Relaxed structures: P63/mmc TaS2(0001) on P63/mmc Ru(0001)

9 cells of TaS2(0001) on 13 of Ru(0001), with [1-210] along [7-5-20]; the film is strained by −2.4% and −2.4% in the plane and +2.0% along its normal. The learned potential PET-MAD placed the film on the substrate, for up to three pairs of terminations. DFT then relaxed up to 6 Å on each side of the interface, with the rest of the substrate held and the rest of the film rigid, and the same atoms of each slab alone.

The interface (78 Ru, 36 S and 18 Ta atoms), relaxed in r2SCAN+rVV10:
132
Lattice="-2.6992 9.3502 0 -6.7479 -7.0126 0 0 0 35.84" pbc="T T F"
Ru -6.747 -5.455 6.915
Ru -5.397 -3.118 6.915
Ru -6.747 -0.78 6.915
Ru -4.048 -0.78 6.915
Ru -1.349 -0.78 6.915
Ru -8.097 1.557 6.915
Ru -5.397 1.557 6.915
Ru -2.698 1.557 6.915
Ru -6.747 3.895 6.915
Ru -4.048 3.895 6.915
Ru -1.349 3.895 6.915
Ru -5.397 6.232 6.915
Ru -2.698 6.232 6.915
Ru -6.748 -3.896 8.967
Ru -4.049 -3.896 8.967
Ru -8.097 -1.558 8.967
Ru -5.398 -1.558 8.967
Ru -2.699 -1.558 8.967
Ru -6.748 0.78 8.967
Ru -4.049 0.78 8.967
Ru -1.349 0.78 8.967
Ru -8.097 3.117 8.967
Ru -5.398 3.117 8.967
Ru -2.699 3.117 8.967
Ru -4.049 5.455 8.967
Ru -2.699 7.792 8.967
Ru -6.749 -5.455 11.118
Ru -5.399 -3.118 11.118
Ru -6.749 -0.78 11.118
Ru -4.049 -0.78 11.118
Ru -1.35 -0.78 11.118
Ru -8.098 1.557 11.118
Ru -5.399 1.557 11.118
Ru -2.7 1.557 11.118
Ru -6.749 3.895 11.118
Ru -4.049 3.895 11.118
Ru -1.35 3.895 11.118
Ru -5.399 6.232 11.118
Ru -2.7 6.232 11.118
Ru -6.751 -3.891 13.268
Ru -4.051 -3.89 13.264
Ru -5.393 -1.552 13.266
Ru -8.097 -1.548 13.264
Ru -2.698 -1.548 13.274
Ru -6.745 0.786 13.261
Ru -4.043 0.787 13.264
Ru -1.345 0.787 13.271
Ru -8.098 3.121 13.264
Ru -5.398 3.124 13.255
Ru -2.698 3.126 13.261
Ru -4.051 5.465 13.266
Ru -2.7 7.798 13.27
Ru -6.744 -5.462 15.406
Ru -5.407 -3.122 15.381
Ru -6.743 -0.782 15.38
Ru -4.046 -0.774 15.402
Ru -1.351 -0.78 15.427
Ru -8.106 1.544 15.403
Ru -5.389 1.555 15.38
Ru -2.69 1.562 15.404
Ru -6.755 3.885 15.382
Ru -4.052 3.906 15.38
Ru -1.354 3.902 15.381
Ru -5.41 6.241 15.402
Ru -2.71 6.233 15.402
Ru -4.077 -3.958 17.42
Ru -6.787 -3.896 17.431
Ru -5.383 -1.585 17.433
Ru -8.082 -1.528 17.43
Ru -6.686 0.791 17.416
Ru -4.02 0.8 17.446
Ru -8.098 3.081 17.447
Ru -5.396 3.121 17.392
Ru -2.745 3.175 17.416
Ru -4.089 5.471 17.446
Ru -2.709 -1.581 17.463
Ru -1.362 0.797 17.463
Ru -2.677 7.793 17.463
S -2.789 0.488 19.568
S -5.952 1.248 19.647
S -9.033 2.131 19.559
S -3.569 3.596 19.635
S -6.787 4.498 19.641
S -4.49 6.724 19.569
S -7.199 -4.104 19.724
S -5.044 -1.818 19.735
S -8.102 -1.099 19.729
Ta -3.174 -1.304 21.205
Ta -0.954 1.033 21.193
Ta -4.1 1.806 21.222
Ta -7.242 2.617 21.215
Ta -4.969 4.927 21.219
Ta -2.733 7.291 21.194
Ta -5.419 -3.642 21.329
Ta -6.343 -0.506 21.334
Ta -1.844 4.133 21.322
S -7.243 -4.203 22.842
S -4.951 -1.806 22.846
S -8.177 -1.022 22.837
S -2.743 0.508 22.766
S -5.897 1.34 22.812
S -9.043 2.088 22.759
S -3.671 3.609 22.812
S -6.746 4.396 22.814
S -4.523 6.75 22.761
S -5.89 -5.454 25.752
S -3.641 -3.116 25.752
S -6.79 -2.337 25.752
S -1.392 -0.779 25.752
S -4.541 0.001 25.752
S -7.69 0.78 25.752
S -2.292 2.338 25.752
S -5.441 3.117 25.752
S -3.191 5.455 25.752
Ta -5.438 -3.639 27.325
Ta -3.189 -1.301 27.325
Ta -6.338 -0.522 27.325
Ta -0.94 1.036 27.325
Ta -4.089 1.815 27.325
Ta -7.238 2.595 27.325
Ta -1.84 4.153 27.325
Ta -4.989 4.932 27.325
Ta -2.739 7.27 27.325
S -5.89 -5.458 28.908
S -3.641 -3.121 28.908
S -6.79 -2.342 28.908
S -1.391 -0.783 28.908
S -4.54 -0.004 28.908
S -7.689 0.775 28.908
S -2.291 2.333 28.908
S -5.44 3.113 28.908
S -3.191 5.45 28.908

The strained slab of P63/mmc TaS2(0001) alone (36 S and 18 Ta atoms), relaxed in r2SCAN+rVV10:
54
Lattice="-2.6992 9.3502 0 -6.7479 -7.0126 0 0 0 22.4" pbc="T T F"
S -7.253 -4.157 6.557
S -5.004 -1.82 6.557
S -8.153 -1.041 6.557
S -2.755 0.518 6.557
S -5.904 1.297 6.557
S -9.053 2.076 6.557
S -3.655 3.635 6.557
S -6.804 4.414 6.557
S -4.554 6.751 6.557
Ta -5.457 -3.646 8.138
Ta -3.207 -1.308 8.138
Ta -6.356 -0.529 8.138
Ta -0.958 1.029 8.138
Ta -4.107 1.808 8.138
Ta -7.256 2.588 8.138
Ta -1.858 4.146 8.138
Ta -5.007 4.925 8.138
Ta -2.757 7.263 8.138
S -7.254 -4.157 9.711
S -5.004 -1.819 9.711
S -8.153 -1.04 9.711
S -2.755 0.518 9.711
S -5.904 1.297 9.711
S -9.053 2.077 9.711
S -3.655 3.635 9.711
S -6.804 4.414 9.711
S -4.554 6.752 9.711
S -5.903 -5.453 12.695
S -3.654 -3.115 12.695
S -6.803 -2.336 12.695
S -1.404 -0.778 12.695
S -4.553 0.002 12.695
S -7.702 0.781 12.695
S -2.304 2.339 12.695
S -5.453 3.118 12.695
S -3.204 5.456 12.695
Ta -5.451 -3.638 14.268
Ta -3.202 -1.3 14.268
Ta -6.351 -0.521 14.268
Ta -0.952 1.037 14.268
Ta -4.101 1.816 14.268
Ta -7.25 2.596 14.268
Ta -1.852 4.154 14.268
Ta -5.001 4.933 14.268
Ta -2.752 7.271 14.268
S -5.903 -5.457 15.851
S -3.653 -3.12 15.851
S -6.802 -2.341 15.851
S -1.404 -0.782 15.851
S -4.553 -0.003 15.851
S -7.702 0.776 15.851
S -2.304 2.334 15.851
S -5.453 3.114 15.851
S -3.203 5.451 15.851
